Relaxed surfaces of YZrSn (P4/nmm)

Miller indices refer to the conventional cell with roughly a = 4.4 Å, c = 8.2 Å. A slab's termination, or an adsorbate's site, needn't be the most stable one. Unless it was free, the lattice is the bulk crystal's, which may come from another functional.

A (001) slab (4 Sn, 4 Y and 4 Zr atoms), relaxed in RPBE:
12
Lattice="4.4206 0 0 0 4.4206 0 0 0 29.223" pbc="T T F"
Y 1.105 1.105 7.769
Sn 3.315 3.315 8.203
Zr 3.315 1.105 10.457
Zr 1.105 3.315 10.457
Sn 1.105 1.105 12.672
Y 3.315 3.315 13.29
Y 1.105 1.105 15.933
Sn 3.315 3.315 16.551
Zr 3.315 1.105 18.766
Zr 1.105 3.315 18.766
Sn 1.105 1.105 21.02
Y 3.315 3.315 21.454

A (001) slab with O added as an adsorbate (1 O, 8 Sn, 8 Y and 8 Zr atoms), relaxed in RPBE with the first 12 atoms held:
25
Lattice="4.4206 4.4206 0 -4.4206 4.4206 0 0 0 29.223" pbc="T T F"
Y 1.105 1.105 6.519
Y 1.105 5.526 6.519
Sn -1.105 3.315 6.953
Sn 3.315 3.315 6.953
Zr -1.105 1.105 9.207
Zr -3.315 3.315 9.207
Zr 1.105 3.315 9.207
Zr -1.105 5.526 9.207
Sn 1.105 1.105 11.422
Sn 1.105 5.526 11.422
Y -1.105 3.315 12.04
Y 3.315 3.315 12.04
Y 1.095 1.105 14.679
Y 1.115 5.526 14.679
Sn -1.105 3.345 15.31
Sn -1.105 7.706 15.31
Zr -1.105 1.105 17.346
Zr -1.105 5.526 17.491
Zr -3.315 3.315 17.614
Zr 1.105 3.315 17.614
Sn 0.805 1.105 19.648
Sn 1.406 5.526 19.648
Y -1.105 3.733 20.53
Y -1.105 7.319 20.53
O -1.105 5.526 21.587

A (001) slab (8 Sn, 8 Y and 8 Zr atoms), relaxed in RPBE with the first 12 atoms held:
24
Lattice="4.4206 4.4206 0 -4.4206 4.4206 0 0 0 29.223" pbc="T T F"
Y 1.105 1.105 6.519
Y 1.105 5.526 6.519
Sn -1.105 3.315 6.953
Sn 3.315 3.315 6.953
Zr -1.105 1.105 9.207
Zr -3.315 3.315 9.207
Zr 1.105 3.315 9.207
Zr -1.105 5.526 9.207
Sn 1.105 1.105 11.422
Sn 1.105 5.526 11.422
Y -1.105 3.315 12.04
Y 3.315 3.315 12.04
Y 1.106 1.105 14.687
Y 1.105 5.526 14.687
Sn -1.105 3.315 15.301
Sn 3.315 3.316 15.301
Zr -1.105 1.105 17.519
Zr -3.315 3.315 17.519
Zr 1.105 3.315 17.519
Zr -1.105 5.526 17.519
Sn 1.105 1.105 19.776
Sn 1.105 5.526 19.776
Y -1.105 3.315 20.201
Y 3.315 3.316 20.201
